Relaxed structures: Im-3m V(100) on Pm-3m ScRh3(100)

9 cells of V(100) on 5 of ScRh3(100), with [010] along [012]; the film is strained by −2.6% and −2.6% in the plane and +2.7% along its normal. The learned potential PET-MAD placed the film on the substrate, for up to three pairs of terminations. DFT then relaxed up to 6 Å on each side of the interface, with the rest of the substrate held and the rest of the film rigid, and the same atoms of each slab alone.

The interface (Rh45Sc15V72), relaxed in r2SCAN+rVV10:
132
Lattice="3.8909 7.7817 0 -7.7817 3.8909 0 0 0 35.84" pbc="T T F"
Rh -1.944 1.946 6.913
Sc -7.779 3.891 6.887
Sc -3.888 3.891 6.887
Sc 0.003 3.891 6.887
Rh -5.835 5.836 6.913
Rh -1.944 5.836 6.913
Rh 1.947 5.836 6.913
Sc -3.888 7.782 6.887
Sc 0.003 7.782 6.887
Rh -1.944 9.727 6.913
Rh -3.891 1.946 8.797
Rh 0 1.946 8.797
Rh -5.836 3.89 8.796
Rh -1.945 3.89 8.796
Rh 1.946 3.891 8.796
Rh -3.891 5.837 8.797
Rh 0 5.837 8.797
Rh -1.945 7.781 8.796
Rh 1.946 7.781 8.796
Rh -3.891 9.728 8.797
Sc -0.002 0.003 10.741
Rh -1.946 1.947 10.724
Sc -3.893 3.894 10.741
Sc -0.002 3.894 10.741
Rh -5.837 5.838 10.724
Rh -1.946 5.838 10.724
Rh 1.945 5.838 10.724
Sc -3.893 7.784 10.741
Sc -0.002 7.784 10.741
Rh -1.946 9.729 10.724
Rh -5.907 3.883 12.632
Rh -5.777 7.792 12.636
Rh 0.006 1.893 12.658
Rh -1.948 3.898 12.713
Rh 0.042 5.849 12.676
Rh -3.897 5.899 12.66
Rh 1.95 7.689 12.674
Rh -1.956 7.874 12.677
Rh -3.896 9.726 12.709
Rh -0.048 9.719 12.675
Rh -1.935 1.833 14.382
Rh -1.952 5.956 14.402
Sc 0.237 3.814 14.469
Sc -4.141 3.977 14.452
Rh -5.844 5.838 14.61
Rh 1.929 5.801 14.739
Sc 3.814 7.71 14.716
Sc -0.006 7.792 14.658
Sc -3.827 7.854 14.724
Rh -1.945 9.77 14.735
Rh -1.972 3.882 15.772
Rh -1.286 1.76 16.93
Rh -6.452 4.561 16.949
Rh -2.671 6.02 16.933
Rh -5.29 7.138 16.945
Rh -4.094 3.095 17.021
Rh 0.124 4.72 17.022
Rh 1.357 7.118 17.009
Rh -1.417 8.455 17.003
Rh -3.924 9.736 16.953
V 0.594 2.623 18.341
V -1.982 3.898 18.323
V -4.557 5.18 18.345
V -0.696 6.52 18.396
V -3.318 7.811 18.437
V 3.252 7.767 18.445
V 0.626 9.063 18.389
V 1.949 5.209 18.479
V -2.016 10.372 18.474
V -1.321 1.95 19.923
V -3.924 3.243 19.946
V -0.04 4.557 19.947
V -2.643 5.85 19.925
V -5.235 7.138 19.949
V -6.51 4.554 19.952
V 1.266 7.151 19.983
V -1.337 8.43 19.981
V -3.925 9.736 19.99
V 0.607 2.607 21.42
V -1.982 3.9 21.401
V -4.572 5.195 21.419
V -0.693 6.489 21.442
V 0.621 9.093 21.441
V 1.9 5.198 21.471
V -3.284 7.783 21.464
V 3.211 7.801 21.465
V -1.972 10.384 21.47
V -1.331 1.964 22.953
V -3.92 3.254 22.955
V -0.045 4.549 22.955
V -6.516 4.554 22.967
V -2.634 5.839 22.952
V -5.231 7.14 22.968
V 1.257 7.147 22.981
V -1.33 8.437 22.98
V -3.927 9.738 22.999
V 0.611 2.605 24.486
V -1.982 3.901 24.486
V -4.576 5.199 24.486
V 1.908 5.198 24.486
V -0.686 6.495 24.486
V -3.28 7.792 24.486
V 3.205 7.792 24.486
V 0.611 9.089 24.486
V -1.982 10.386 24.486
V -1.335 1.954 26.046
V -3.929 3.251 26.046
V -6.523 4.548 26.046
V -0.038 4.548 26.046
V -2.632 5.845 26.046
V -5.226 7.142 26.046
V 1.259 7.142 26.046
V -1.335 8.439 26.046
V -3.929 9.736 26.046
V 0.61 2.598 27.569
V -1.984 3.895 27.569
V -4.578 5.192 27.569
V 1.907 5.192 27.569
V -0.687 6.489 27.569
V -3.281 7.786 27.569
V 3.204 7.786 27.569
V 0.61 9.083 27.569
V -1.984 10.38 27.569
V -1.339 1.945 28.967
V -3.933 3.242 28.967
V -6.527 4.539 28.967
V -0.042 4.539 28.967
V -2.636 5.836 28.967
V -5.23 7.133 28.967
V 1.255 7.133 28.967
V -1.339 8.43 28.967
V -3.933 9.727 28.967

The strained slab of Im-3m V(100) alone (V72), relaxed in r2SCAN+rVV10:
72
Lattice="3.8909 7.7817 0 -7.7817 3.8909 0 0 0 24" pbc="T T F"
V 0.599 2.601 6.786
V -1.995 3.898 6.786
V -4.589 5.195 6.786
V 1.896 5.195 6.786
V -0.698 6.492 6.786
V -3.292 7.789 6.786
V 3.192 7.789 6.786
V 0.599 9.086 6.786
V -1.995 10.383 6.786
V -1.344 1.958 8.17
V -3.938 3.255 8.17
V -6.532 4.552 8.17
V -0.047 4.552 8.17
V -2.641 5.849 8.17
V -5.235 7.146 8.17
V 1.25 7.146 8.17
V -1.344 8.443 8.17
V -3.938 9.74 8.17
V 0.603 2.608 9.671
V -1.991 3.905 9.671
V -4.585 5.202 9.671
V 1.9 5.202 9.671
V -0.694 6.499 9.671
V -3.288 7.796 9.671
V 3.197 7.796 9.671
V 0.603 9.093 9.671
V -1.991 10.39 9.671
V -1.342 1.962 11.244
V -3.936 3.259 11.244
V -6.53 4.556 11.244
V -0.045 4.556 11.244
V -2.639 5.853 11.244
V -5.233 7.15 11.244
V 1.252 7.15 11.244
V -1.342 8.447 11.244
V -3.936 9.743 11.244
V 0.605 2.611 12.743
V -1.989 3.908 12.743
V -4.583 5.205 12.743
V 1.901 5.205 12.743
V -0.693 6.502 12.743
V -3.286 7.799 12.743
V 3.198 7.799 12.743
V 0.605 9.096 12.743
V -1.989 10.393 12.743
V -1.342 1.961 14.303
V -3.936 3.258 14.303
V -6.53 4.555 14.303
V -0.045 4.555 14.303
V -2.639 5.852 14.303
V -5.233 7.149 14.303
V 1.252 7.149 14.303
V -1.342 8.445 14.303
V -3.936 9.742 14.303
V 0.603 2.605 15.827
V -1.991 3.902 15.827
V -4.585 5.199 15.827
V 1.9 5.199 15.827
V -0.694 6.496 15.827
V -3.288 7.793 15.827
V 3.197 7.793 15.827
V 0.603 9.09 15.827
V -1.991 10.387 15.827
V -1.346 1.952 17.224
V -3.94 3.249 17.224
V -6.534 4.546 17.224
V -0.049 4.546 17.224
V -2.643 5.843 17.224
V -5.237 7.139 17.224
V 1.248 7.139 17.224
V -1.346 8.437 17.224
V -3.94 9.733 17.224
